Relaxed surfaces of FePd3 (Pm-3m)

Miller indices refer to the conventional cell with roughly a = 3.9 Å. A slab's termination, or an adsorbate's site, needn't be the most stable one. Unless it was free, the lattice is the bulk crystal's, which may come from another functional.

A (221) slab (16 Fe and 48 Pd atoms, net moment 71.6 μB), relaxed in r2SCAN:
64
Lattice="5.4597 0 0 0 16.3791 0 0 0 24.5749" pbc="T T F"
Pd 1.407 1.321 7.259
Pd 4.053 1.321 7.259
Pd 2.73 7.192 7.831
Pd 0 15.448 7.846
Fe 0 7.133 7.969
Fe 2.73 15.533 8.004
Pd 1.385 4.928 8.374
Pd 4.074 4.928 8.374
Pd 1.349 13.23 8.457
Pd 4.111 13.23 8.457
Pd 0 2.708 9.112
Fe 2.73 2.686 9.074
Pd 2.73 10.942 9.066
Fe 0 10.992 9.202
Pd 1.345 8.702 9.558
Pd 4.115 8.702 9.558
Pd 1.352 0.449 9.805
Pd 4.107 0.449 9.805
Fe 2.73 6.332 10.233
Pd 0 6.353 10.303
Fe 0 14.541 10.33
Pd 2.73 14.556 10.446
Pd 1.364 4.084 10.995
Pd 4.095 4.084 10.995
Pd 1.367 12.295 11.023
Pd 4.092 12.295 11.023
Fe 2.73 9.992 11.533
Pd 0 9.994 11.601
Fe 0 1.843 11.669
Pd 2.73 1.815 11.698
Pd 1.368 7.728 12.199
Pd 4.092 7.728 12.199
Pd 1.368 15.931 12.376
Pd 4.092 15.931 12.376
Fe 0 5.436 12.906
Pd 2.73 5.464 12.877
Pd 0 13.664 12.974
Fe 2.73 13.666 13.042
Pd 1.364 3.195 13.58
Pd 4.095 3.195 13.58
Pd 1.367 11.363 13.552
Pd 4.092 11.363 13.552
Pd 2.73 9.103 14.129
Fe 0 9.118 14.244
Pd 0 0.927 14.272
Fe 2.73 0.947 14.342
Pd 1.352 6.831 14.77
Pd 4.107 6.831 14.77
Pd 1.345 14.957 15.017
Pd 4.115 14.957 15.017
Fe 0 12.667 15.372
Pd 0 4.572 15.463
Fe 2.73 4.593 15.501
Pd 2.73 12.716 15.509
Pd 1.349 10.428 16.118
Pd 4.111 10.428 16.118
Pd 1.385 2.351 16.201
Pd 4.074 2.351 16.201
Fe 0 0.146 16.605
Fe 2.73 8.126 16.571
Pd 2.73 0.088 16.744
Pd 0 8.211 16.729
Pd 1.407 5.959 17.316
Pd 4.053 5.959 17.316
